Relaxed surfaces of Zn4Ta2O9 (P-3c1)

Miller indices refer to the conventional cell with roughly a = 5.2 Å, c = 14.3 Å. A slab's termination, or an adsorbate's site, needn't be the most stable one. Unless it was free, the lattice is the bulk crystal's, which may come from another functional.

A (0001) slab (18 O, 4 Ta and 8 Zn atoms), relaxed in r2SCAN:
30
Lattice="5.1717 0 0 -2.5858 4.4788 0 0 0 28.6019" pbc="T T F"
Zn 0 2.986 8.198
O 1.684 0.115 8.42
O 4.23 1.401 8.42
O 1.844 2.963 8.42
Ta 0 0 9.236
Zn 2.586 1.493 9.871
O 0.744 1.296 10.759
O -1.836 3.186 10.759
O 1.092 4.475 10.759
Zn 0 2.986 11.562
Ta 0 0 12.29
O -0.761 1.528 13.111
O 1.643 3.056 13.111
O -0.882 4.374 13.111
Zn 2.586 1.493 14.045
Zn 0 2.986 14.557
O 3.468 0.105 15.491
O 0.943 1.423 15.491
O 3.347 2.951 15.491
Ta 0 0 16.312
Zn 2.586 1.493 17.04
O 1.494 0.003 17.843
O 4.422 1.292 17.843
O 1.842 3.183 17.843
Zn 0 2.986 18.73
Ta 0 0 19.366
O 0.742 1.516 20.181
O -1.644 3.078 20.181
O 0.902 4.363 20.181
Zn 2.586 1.493 20.404

A (10-10) slab (54 O, 12 Ta and 24 Zn atoms), relaxed in r2SCAN:
90
Lattice="5.1717 0 0 0 14.153 0 0 0 26.9166" pbc="T T F"
O 3.613 5.924 7.411
O 1.559 13 7.411
O 3.992 1.404 7.54
O 1.18 8.48 7.54
O 2.003 3.501 7.69
Zn 5.166 6.943 7.728
O 3.169 10.578 7.69
Zn 0.006 14.019 7.728
Zn 0.25 2.789 7.759
Zn 4.922 9.866 7.759
Ta 2.744 5.083 8.79
Ta 2.427 12.159 8.79
O 1.134 1.175 8.892
O 4.038 8.252 8.892
Ta 2.814 2.03 8.972
O 4.229 3.613 9.034
O 1.026 5.867 8.999
Ta 2.358 9.107 8.972
O 0.943 10.69 9.034
O 4.145 12.943 8.999
O 1.997 3.493 10.241
O 3.175 10.569 10.241
O 3.574 5.892 10.359
O 1.598 12.968 10.359
Zn 0.113 0.212 10.529
O 3.538 1.177 10.49
Zn 0.187 4.353 10.503
Zn 5.059 7.289 10.529
O 1.634 8.253 10.49
Zn 4.984 11.429 10.503
O 0.803 5.842 11.903
Zn 2.578 6.797 11.924
O 4.369 12.919 11.903
Zn 2.594 13.873 11.924
O 1.047 1.177 12.044
Zn 2.669 2.856 11.962
O 4.125 8.253 12.044
Zn 2.503 9.933 11.962
O 4.533 3.527 12.179
O 0.639 10.603 12.179
O 3.535 1.181 13.363
Ta 0.052 1.999 13.426
O 1.636 8.257 13.363
Ta 5.119 9.076 13.426
O 1.568 3.538 13.458
Ta 0.052 5.077 13.491
O 3.604 10.615 13.458
Ta 5.119 12.154 13.491
O 3.535 5.896 13.553
O 1.636 12.972 13.553
O 4.533 3.55 14.738
O 0.639 10.626 14.738
O 1.047 5.9 14.873
O 4.125 12.976 14.873
Zn 2.578 0.28 14.993
O 0.803 1.234 15.013
Zn 2.669 4.221 14.955
Zn 2.594 7.356 14.993
O 4.369 8.311 15.013
Zn 2.503 11.297 14.955
Zn 0.187 2.724 16.414
O 3.538 5.9 16.426
Zn 0.113 6.864 16.387
Zn 4.984 9.8 16.414
O 1.634 12.977 16.426
Zn 5.059 13.941 16.387
O 3.574 1.185 16.557
O 1.598 8.262 16.557
O 1.997 3.584 16.676
O 3.175 10.66 16.676
O 1.026 1.21 17.917
O 4.229 3.463 17.883
Ta 2.814 5.046 17.945
O 4.145 8.286 17.917
O 0.943 10.54 17.883
Ta 2.358 12.123 17.945
O 1.134 5.901 18.025
O 4.038 12.978 18.025
Ta 2.744 1.994 18.127
Ta 2.427 9.07 18.127
Zn 5.166 0.134 19.188
O 2.003 3.575 19.226
Zn 0.25 4.287 19.158
Zn 0.006 7.21 19.188
O 3.169 10.652 19.226
Zn 4.922 11.364 19.158
O 3.992 5.673 19.376
O 1.18 12.749 19.376
O 3.613 1.153 19.505
O 1.559 8.229 19.505

A (10-12) slab (54 O, 12 Ta and 24 Zn atoms), relaxed in r2SCAN with the first 34 atoms held:
90
Lattice="5.1717 0 0 0 16.7496 0 0 0 27.3973" pbc="T T F"
Zn 0 6.387 11.563
Zn 2.586 14.762 11.563
Zn 2.586 4.366 12.05
Zn 0 12.741 12.05
O 1.709 2.249 12.36
O 1.646 7.792 12.378
O 0.877 10.623 12.36
O 0.94 16.166 12.378
O 0.739 4.863 12.617
O 1.847 13.238 12.617
Ta 0 2.873 12.872
Ta 2.586 11.248 12.872
Zn 2.586 0.581 13.189
Zn 0 8.956 13.189
O 4.402 1.378 13.736
O 3.693 4.179 13.699
O 4.402 6.98 13.661
O 3.355 9.753 13.736
O 4.064 12.554 13.699
O 3.355 15.354 13.661
Zn 2.586 7.776 14.209
Zn 0 16.151 14.209
Ta 0 5.485 14.525
Ta 2.586 13.859 14.525
O 0.739 3.494 14.781
O 1.847 11.869 14.781
O 1.646 0.566 15.019
O 1.709 6.109 15.037
O 0.94 8.941 15.019
O 0.877 14.484 15.037
Zn 2.586 3.992 15.347
Zn 0 12.366 15.347
Zn 0 1.971 15.835
Zn 2.586 10.345 15.835
O 1.531 5.422 7.586
O 1.054 13.796 7.586
Zn 5.169 6.271 8.327
Zn 2.589 14.646 8.327
O 4.229 4.322 8.551
O 3.529 12.697 8.551
O 3.49 7.065 8.855
O 4.268 15.44 8.855
Ta 2.637 5.218 9.033
Ta 5.12 13.593 9.033
Zn 0.069 3.025 9.549
Zn 2.517 11.4 9.549
O 0.705 1.06 9.852
O 1.872 3.647 9.943
O 1.88 9.435 9.852
O 0.714 12.022 9.943
O 1.152 6.553 9.956
O 1.434 14.928 9.956
Zn 2.488 1.777 10.572
Ta 2.577 7.854 10.649
Zn 0.098 10.151 10.572
Ta 0.009 16.229 10.649
O 3.341 5.833 11.026
O 4.417 14.208 11.026
O 3.458 0.134 11.178
O 4.208 2.904 11.247
O 4.299 8.509 11.178
O 3.55 11.279 11.247
O 4.208 5.454 16.15
O 3.458 8.223 16.22
O 3.55 13.828 16.15
O 4.299 16.598 16.22
O 3.341 2.525 16.371
O 4.417 10.899 16.371
Ta 2.577 0.503 16.748
Ta 0.009 8.878 16.748
Zn 2.488 6.581 16.826
Zn 0.098 14.956 16.826
O 1.152 1.804 17.441
O 1.434 10.179 17.441
O 1.872 4.71 17.454
O 0.705 7.297 17.545
O 0.714 13.085 17.454
O 1.88 15.672 17.545
Zn 0.069 5.332 17.848
Zn 2.517 13.707 17.848
Ta 2.637 3.14 18.364
Ta 5.12 11.514 18.364
O 3.49 1.292 18.542
O 4.268 9.667 18.542
O 4.229 4.035 18.847
O 3.529 12.41 18.847
Zn 5.169 2.086 19.071
Zn 2.589 10.461 19.071
O 1.531 2.936 19.811
O 1.054 11.311 19.811

A (10-14) slab (72 O, 16 Ta and 32 Zn atoms), relaxed in r2SCAN:
120
Lattice="5.1717 0 0 0 22.8313 0 0 0 26.0056" pbc="T T F"
O 1.192 2.526 7.437
O 3.76 21.233 7.575
O 1.476 9.962 7.703
O 0.588 12.977 7.766
O 1.142 19.836 7.915
O 4.346 15.9 8.128
Zn 1.998 11.891 8.197
Zn 2.336 1.332 8.261
O 4.186 1.333 8.334
O 4.095 8.468 8.291
O 0.361 4.964 8.354
Zn 4.965 22.418 8.601
Ta 5.094 3.044 8.698
Zn 4.977 10.298 8.654
Zn 4.906 6.732 8.758
Ta 0.157 14.508 8.815
Ta 2.562 20.626 8.788
Zn 0.034 18.746 8.895
Ta 2.425 8.945 9.031
O 1.662 7.257 9.085
O 1.697 22.474 9.128
Zn 2.138 5.214 9.175
Zn 2.894 16.804 9.186
O 3.297 3.729 9.276
O 3.314 11.054 9.266
O 3.358 18.784 9.266
O 1.801 15.154 9.359
O 0.955 17.626 10.182
O 4.004 21.535 10.194
O 0.791 2.603 10.281
O 1.02 10.02 10.258
O 4.359 13.919 10.278
O 4.052 6.325 10.493
O 1.789 20.505 10.836
O 3.212 9.032 10.923
O 1.778 12.724 11.09
O 3.561 16.559 11.09
O 3.31 1.315 11.202
Zn 2.565 3.238 11.177
O 1.582 5.224 11.169
Zn 2.65 14.665 11.236
Ta 2.52 11.043 11.384
Zn 2.658 18.831 11.395
Ta 2.612 22.44 11.395
Zn 2.515 7.216 11.641
Zn 0.014 20.882 11.662
Zn 5.065 9.357 11.784
Ta 0.093 17.016 11.757
Ta 5.06 5.564 11.909
O 0.839 0.014 12.033
Zn 5.125 1.876 11.955
Zn 0.031 13.286 11.965
O 4.257 11.401 12.07
O 0.874 15.337 12.142
O 4.503 19.011 12.132
O 4.295 3.888 12.173
O 0.672 7.595 12.264
O 1.644 10.499 12.946
O 1.565 18.028 12.858
O 3.494 21.84 12.924
O 1.677 2.736 13.082
O 3.606 6.547 13.148
O 3.528 14.077 13.06
O 4.5 16.98 13.742
O 0.877 20.688 13.833
O 0.669 5.565 13.874
O 4.298 9.238 13.864
O 0.914 13.174 13.935
O 4.333 1.73 13.972
Zn 5.14 11.289 14.04
Ta 0.112 19.011 14.097
Zn 0.046 22.7 14.051
Ta 5.079 7.56 14.248
Zn 0.107 15.218 14.222
Zn 5.158 3.694 14.344
Zn 2.657 17.36 14.364
Ta 2.56 2.136 14.611
Zn 2.514 5.744 14.611
Ta 2.652 13.533 14.622
O 1.862 0.429 14.804
Zn 2.521 9.911 14.77
O 3.59 19.352 14.837
Zn 2.607 21.338 14.829
O 1.61 8.016 14.915
O 3.393 11.852 14.916
O 1.959 15.544 15.082
O 3.383 4.07 15.17
O 1.12 18.251 15.512
O 0.813 10.657 15.728
O 4.152 14.555 15.748
O 4.381 21.973 15.725
O 1.168 3.041 15.812
O 4.216 6.95 15.823
O 3.371 9.421 16.647
O 1.814 5.792 16.74
O 1.858 13.522 16.74
O 1.875 20.847 16.729
Zn 2.278 7.772 16.82
Zn 3.034 19.362 16.831
O 3.474 2.102 16.877
O 3.51 17.319 16.921
Ta 2.747 15.631 16.975
Zn 5.138 5.83 17.11
Ta 2.61 3.95 17.218
Ta 5.015 10.068 17.19
Zn 0.266 17.844 17.248
Ta 0.078 21.532 17.308
Zn 0.206 2.158 17.404
Zn 0.195 14.278 17.351
O 0.986 0.412 17.672
Zn 2.836 0.412 17.745
O 1.077 16.107 17.715
O 4.81 19.612 17.651
Zn 3.174 12.685 17.808
O 0.826 8.676 17.878
O 4.03 4.739 18.09
O 4.584 11.598 18.239
O 3.696 14.614 18.302
O 1.411 3.343 18.431
O 3.98 22.05 18.569
